Relaxed crystal structures

Li2MgF4 (Cmmm), no spin, relaxed in r2SCAN+U:
{"group": "Cmmm", "cell": {"a": 5.7, "b": 8.387, "c": 2.955}, "sites": [["Li", "4e", 0.25, 0.25, 0], ["Mg", "2c", 0.5, 0, 0.5], ["F", "4g", 0.2744, 0, 0], ["F", "4j", 0, 0.2678, 0.5]]}

KLi3F4 (P4mm), no spin, relaxed in r2SCAN+U:
{"group": "P4mm", "cell": {"a": 3.935, "c": 6.548}, "sites": [["Li", "2c", 0.5, 0, 0.01], ["F", "1a", 0, 0, -0.025], ["F", "1b", 0.5, 0.5, -0.0741], ["Li", "1a", 0, 0, 0.2655], ["F", "2c", 0.5, 0, 0.2976], ["K", "1b", 0.5, 0.5, 0.5331]]}
